Relaxed structures from a DFT study of SiHF adsorbed on Si-terminated hexagonal MoSi2(10-11)

They can include metastable forms and reference structures, such as a clean host or a free molecule. Learned potentials proposed many of the starting structures, and made any amorphous part.

A slab (FHMo18Si43), relaxed in rev-vdW-DF2 with the first 27 atoms held:
63
Lattice="10.3614 0 0 -1.1248 10.3002 0 0 0 22.5" pbc="T T F"
Si 4.466 0.665 6
Si 9.451 2.389 6.018
Si 7.545 4.098 6
Si 2.169 5.822 6.018
Si 0.262 7.532 6
Si 5.248 9.255 6.018
Si 1.502 1.751 6.596
Si 4.58 5.184 6.596
Si 7.659 8.617 6.596
Si 7.383 1.099 7.139
Mo 5.476 2.832 7.148
Si 0.1 4.532 7.139
Mo 8.555 6.265 7.148
Si 3.179 7.965 7.139
Mo 1.273 9.699 7.148
Mo 9.818 0.487 7.717
Mo 2.536 3.92 7.717
Mo 5.614 7.354 7.717
Si 3.408 1.566 8.296
Mo 8.417 3.292 8.287
Si 6.487 4.999 8.296
Mo 1.134 6.726 8.287
Si -0.796 8.433 8.296
Mo 4.213 10.159 8.287
Si 0.491 2.657 8.839
Si 3.57 6.09 8.839
Si 6.649 9.524 8.839
Si 1.387 0.366 9.377
Si 6.362 2.079 9.406
Si 4.472 3.805 9.357
Si 9.454 5.528 9.436
Si 7.537 7.249 9.358
Si 2.165 8.96 9.427
Si 8.782 1.479 10.1
Si 1.5 4.909 10.052
Si 4.586 8.339 10.081
Mo 2.316 2.558 10.497
Si 7.31 4.206 10.543
Mo 5.474 5.978 10.489
Mo 8.501 9.411 10.494
Si 4.256 0.821 10.563
Si 0.093 7.704 10.601
Mo 6.7 0.186 11.158
Mo 9.757 3.666 11.214
Mo 2.559 7.044 11.179
Mo 5.222 3.006 11.571
Mo 1.058 9.914 11.609
Mo 8.401 6.476 11.708
Si 3.345 4.653 11.841
Si 0.318 1.294 11.891
Si 6.496 8.158 11.877
Si 0.568 5.834 12.216
Si 3.46 9.308 12.229
Si 7.608 2.32 12.279
Si 3.222 1.723 12.822
Si 4.616 6.949 12.826
Si 9.382 8.694 12.837
Si 8.779 0.072 12.861
Si 1.447 3.451 12.907
Si 5.95 4.993 12.89
Si 8.38 4.54 13.279
H 8.67 6.416 13.467
F 8.821 4.405 14.826

A slab (FHMo18Si43), relaxed in rev-vdW-DF2 with the first 27 atoms held:
63
Lattice="10.3614 0 0 -1.1248 10.3002 0 0 0 22.5" pbc="T T F"
Si 4.466 0.665 6
Si 9.451 2.389 6.018
Si 7.545 4.098 6
Si 2.169 5.822 6.018
Si 0.262 7.532 6
Si 5.248 9.255 6.018
Si 1.502 1.751 6.596
Si 4.58 5.184 6.596
Si 7.659 8.617 6.596
Si 7.383 1.099 7.139
Mo 5.476 2.832 7.148
Si 0.1 4.532 7.139
Mo 8.555 6.265 7.148
Si 3.179 7.965 7.139
Mo 1.273 9.699 7.148
Mo 9.818 0.487 7.717
Mo 2.536 3.92 7.717
Mo 5.614 7.354 7.717
Si 3.408 1.566 8.296
Mo 8.417 3.292 8.287
Si 6.487 4.999 8.296
Mo 1.134 6.726 8.287
Si -0.796 8.433 8.296
Mo 4.213 10.159 8.287
Si 0.491 2.657 8.839
Si 3.57 6.09 8.839
Si 6.649 9.524 8.839
Si 1.395 0.37 9.375
Si 6.376 2.088 9.415
Si 4.461 3.821 9.356
Si 9.439 5.533 9.429
Si 7.547 7.237 9.374
Si 2.164 8.967 9.419
Si 8.775 1.477 10.064
Si 1.482 4.909 10.083
Si 4.565 8.341 10.08
Mo 2.373 2.554 10.507
Mo 5.422 5.987 10.476
Mo 8.5 9.425 10.483
Si 4.267 0.835 10.603
Si 7.351 4.267 10.603
Si 0.059 7.695 10.574
Mo 6.696 0.193 11.144
Mo 9.787 3.615 11.167
Mo 2.49 7.064 11.17
Mo 5.274 3.073 11.642
Mo 8.334 6.49 11.613
Mo 1.043 9.893 11.611
Si 0.28 1.257 11.841
Si 3.39 4.731 11.843
Si 6.464 8.15 11.855
Si 7.694 2.351 12.211
Si 0.363 5.864 12.239
Si 3.462 9.252 12.22
Si 1.445 3.53 12.796
Si 6.29 5.239 12.837
Si 4.556 6.91 12.831
Si 9.362 8.607 12.826
Si 8.736 0.024 12.858
Si 2.875 1.612 12.927
Si 4.806 2.634 14.032
F 5.609 1.489 14.861
H 4.35 3.562 15.112

A slab (FHMo18Si43), relaxed in rev-vdW-DF2 with the first 27 atoms held:
63
Lattice="10.3614 0 0 -1.1248 10.3002 0 0 0 22.5" pbc="T T F"
Si 4.466 0.665 6
Si 9.451 2.389 6.018
Si 7.545 4.098 6
Si 2.169 5.822 6.018
Si 0.262 7.532 6
Si 5.248 9.255 6.018
Si 1.502 1.751 6.596
Si 4.58 5.184 6.596
Si 7.659 8.617 6.596
Si 7.383 1.099 7.139
Mo 5.476 2.832 7.148
Si 0.1 4.532 7.139
Mo 8.555 6.265 7.148
Si 3.179 7.965 7.139
Mo 1.273 9.699 7.148
Mo 9.818 0.487 7.717
Mo 2.536 3.92 7.717
Mo 5.614 7.354 7.717
Si 3.408 1.566 8.296
Mo 8.417 3.292 8.287
Si 6.487 4.999 8.296
Mo 1.134 6.726 8.287
Si -0.796 8.433 8.296
Mo 4.213 10.159 8.287
Si 0.491 2.657 8.839
Si 3.57 6.09 8.839
Si 6.649 9.524 8.839
Si 1.389 0.371 9.374
Si 6.367 2.1 9.418
Si 4.473 3.803 9.375
Si 9.454 5.521 9.415
Si 7.539 7.255 9.356
Si 2.156 8.966 9.429
Si 8.769 1.474 10.08
Si 1.493 4.911 10.064
Si 4.561 8.343 10.083
Mo 2.342 2.559 10.483
Mo 5.452 5.987 10.507
Mo 8.501 9.42 10.476
Si 4.263 0.828 10.574
Si 7.346 4.268 10.604
Si 0.068 7.7 10.603
Mo 9.774 3.626 11.144
Mo 6.694 0.197 11.17
Mo 2.505 7.049 11.167
Mo 5.245 3.025 11.61
Mo 8.354 6.506 11.642
Mo 1.051 9.924 11.612
Si 3.359 4.691 11.842
Si 6.469 8.164 11.844
Si 0.307 1.283 11.854
Si 7.665 2.385 12.22
Si 0.411 5.786 12.211
Si 3.442 9.297 12.24
Si 8.759 0.042 12.83
Si 3.203 1.74 12.826
Si 4.524 6.962 12.797
Si 9.369 8.672 12.837
Si 1.453 3.459 12.857
Si 5.95 5.043 12.928
Si 7.887 6.058 14.032
F 8.688 4.908 14.858
H 7.436 6.98 15.12

A slab (FHMo18Si43), relaxed in rev-vdW-DF2 with the first 27 atoms held:
63
Lattice="10.3614 0 0 -1.1248 10.3002 0 0 0 22.5" pbc="T T F"
Si 4.466 0.665 6
Si 9.451 2.389 6.018
Si 7.545 4.098 6
Si 2.169 5.822 6.018
Si 0.262 7.532 6
Si 5.248 9.255 6.018
Si 1.502 1.751 6.596
Si 4.58 5.184 6.596
Si 7.659 8.617 6.596
Si 7.383 1.099 7.139
Mo 5.476 2.832 7.148
Si 0.1 4.532 7.139
Mo 8.555 6.265 7.148
Si 3.179 7.965 7.139
Mo 1.273 9.699 7.148
Mo 9.818 0.487 7.717
Mo 2.536 3.92 7.717
Mo 5.614 7.354 7.717
Si 3.408 1.566 8.296
Mo 8.417 3.292 8.287
Si 6.487 4.999 8.296
Mo 1.134 6.726 8.287
Si -0.796 8.433 8.296
Mo 4.213 10.159 8.287
Si 0.491 2.657 8.839
Si 3.57 6.09 8.839
Si 6.649 9.524 8.839
Si 1.395 0.371 9.373
Si 6.371 2.091 9.421
Si 4.459 3.823 9.351
Si 9.44 5.531 9.429
Si 7.547 7.237 9.374
Si 2.163 8.968 9.417
Si 8.773 1.479 10.063
Si 1.485 4.909 10.086
Si 4.565 8.342 10.082
Mo 2.376 2.553 10.505
Mo 5.421 5.987 10.475
Mo 8.497 9.427 10.485
Si 4.265 0.836 10.609
Si 7.351 4.269 10.603
Si 0.058 7.693 10.574
Mo 6.693 0.192 11.148
Mo 9.788 3.616 11.169
Mo 2.49 7.063 11.175
Mo 5.278 3.074 11.642
Mo 8.332 6.49 11.612
Mo 1.037 9.887 11.603
Si 0.277 1.255 11.846
Si 3.394 4.731 11.85
Si 6.467 8.152 11.851
Si 7.694 2.36 12.213
Si 0.362 5.862 12.241
Si 3.461 9.25 12.222
Si 1.445 3.522 12.804
Si 6.286 5.234 12.838
Si 4.561 6.911 12.829
Si 9.363 8.602 12.825
Si 8.736 0.026 12.861
Si 2.849 1.597 12.934
Si 4.889 2.402 13.996
H 5.5 1.255 14.741
F 4.541 3.463 15.174

A slab (FHMo18Si43), relaxed in rev-vdW-DF2 with the first 27 atoms held:
63
Lattice="10.3614 0 0 -1.1248 10.3002 0 0 0 22.5" pbc="T T F"
Si 4.466 0.665 6
Si 9.451 2.389 6.018
Si 7.545 4.098 6
Si 2.169 5.822 6.018
Si 0.262 7.532 6
Si 5.248 9.255 6.018
Si 1.502 1.751 6.596
Si 4.58 5.184 6.596
Si 7.659 8.617 6.596
Si 7.383 1.099 7.139
Mo 5.476 2.832 7.148
Si 0.1 4.532 7.139
Mo 8.555 6.265 7.148
Si 3.179 7.965 7.139
Mo 1.273 9.699 7.148
Mo 9.818 0.487 7.717
Mo 2.536 3.92 7.717
Mo 5.614 7.354 7.717
Si 3.408 1.566 8.296
Mo 8.417 3.292 8.287
Si 6.487 4.999 8.296
Mo 1.134 6.726 8.287
Si -0.796 8.433 8.296
Mo 4.213 10.159 8.287
Si 0.491 2.657 8.839
Si 3.57 6.09 8.839
Si 6.649 9.524 8.839
Si 1.393 0.376 9.366
Si 6.348 2.1 9.431
Si 4.468 3.797 9.379
Si 9.447 5.543 9.426
Si 7.547 7.242 9.373
Si 2.154 8.973 9.432
Si 8.76 1.489 10.088
Si 1.491 4.912 10.078
Si 4.549 8.361 10.115
Mo 2.351 2.555 10.46
Mo 5.42 5.987 10.469
Mo 8.485 9.428 10.491
Si 4.287 0.788 10.644
Si 7.357 4.277 10.578
Si 0.068 7.714 10.588
Mo 6.743 0.196 11.196
Mo 9.794 3.64 11.165
Mo 2.504 7.042 11.167
Mo 5.264 3.043 11.627
Mo 8.343 6.479 11.611
Mo 1.036 9.935 11.606
Si 0.328 1.306 11.81
Si 3.415 4.709 11.836
Si 6.459 8.105 11.81
Si 7.691 2.477 12.242
Si 0.389 5.853 12.229
Si 3.333 9.176 12.396
Si 3.182 1.755 12.81
Si 1.484 3.47 12.811
Si 6.301 5.161 12.822
Si 4.585 6.88 12.829
Si 9.385 8.601 12.834
Si 8.796 0.069 12.85
Si 5.077 10.092 13.704
F 5.843 1.065 14.649
H 5.626 9.096 14.666
